Relaxed crystal structures

AlPS4 (P-42c), relaxed in r2SCAN:
{"group": "P-42c", "cell": {"a": 5.693, "c": 9.476}, "sites": [["Al", "2a", 0, 0, 0.25], ["P", "2b", 0.5, 0, 0.25], ["S", "8n", 0.2764, 0.2007, 0.3711]]}

AlPO4 (P63), relaxed in r2SCAN:
{"group": "P6_3", "cell": {"a": 5.081, "c": 8.674}, "sites": [["Al", "2b", "1/3", "2/3", 0.063], ["P", "2b", "1/3", "2/3", 0.4369], ["O", "2b", "1/3", "2/3", 0.2618], ["O", "6c", 0.6016, 0.5782, 0.9956]]}

RbAl2PS6 (I422), relaxed in r2SCAN:
{"group": "I422", "cell": {"a": 8.245, "c": 17.215}, "sites": [["Rb", "4e", 0, 0, 0.1741], ["P", "4c", 0, 0.5, 0], ["Al", "8f", 0, 0.5, 0.1681], ["S", "8j", 0.1481, 0.6481, 0.25], ["S", "16k", 0.1398, 0.3627, 0.0741]]}

KAl2PS6 (I422), relaxed in r2SCAN:
{"group": "I422", "cell": {"a": 7.989, "c": 17.224}, "sites": [["K", "4e", 0, 0, 0.1776], ["P", "4c", 0, 0.5, 0], ["Al", "8f", 0, 0.5, 0.1681], ["S", "8j", 0.153, 0.653, 0.25], ["S", "16k", 0.1437, 0.3582, 0.0745]]}

TlAl2PS6 (I422), relaxed in r2SCAN:
{"group": "I422", "cell": {"a": 7.967, "c": 17.25}, "sites": [["Tl", "4e", 0, 0, 0.1789], ["P", "4c", 0, 0.5, 0], ["Al", "8f", 0, 0.5, 0.1674], ["S", "8j", 0.1533, 0.6533, 0.25], ["S", "16k", 0.1444, 0.3581, 0.0744]]}

KAl2PS6 (I4cm), relaxed in r2SCAN:
{"group": "I4cm", "cell": {"a": 7.998, "c": 17.219}, "sites": [["K", "4a", 0, 0, 0.181], ["P", "4b", 0, 0.5, 0.0028], ["Al", "4b", 0, 0.5, 0.1728], ["Al", "4b", 0, 0.5, 0.3367], ["S", "8c", 0.1529, 0.6529, 0.2539], ["S", "8c", 0.1426, 0.6426, 0.5791], ["S", "8c", 0.1428, 0.6428, 0.9302]]}

NaAl2PS6 (I4/mcm), relaxed in r2SCAN:
{"group": "I4/mcm", "cell": {"a": 7.696, "c": 17.304}, "sites": [["Na", "4c", 0, 0, 0], ["Al", "8g", 0, 0.5, 0.0838], ["P", "4b", 0, 0.5, 0.25], ["S", "8h", 0.1581, 0.6581, 0], ["S", "16l", 0.148, 0.648, 0.3245]]}

RbAl2PS6 (I4cm), relaxed in r2SCAN:
{"group": "I4cm", "cell": {"a": 8.261, "c": 17.206}, "sites": [["Rb", "4a", 0, 0, 0.181], ["P", "4b", 0, 0.5, 0.0066], ["Al", "4b", 0, 0.5, 0.1768], ["Al", "4b", 0, 0.5, 0.3406], ["S", "8c", 0.1479, 0.6479, 0.2579], ["S", "8c", 0.1381, 0.6381, 0.5826], ["S", "8c", 0.1385, 0.6385, 0.9343]]}
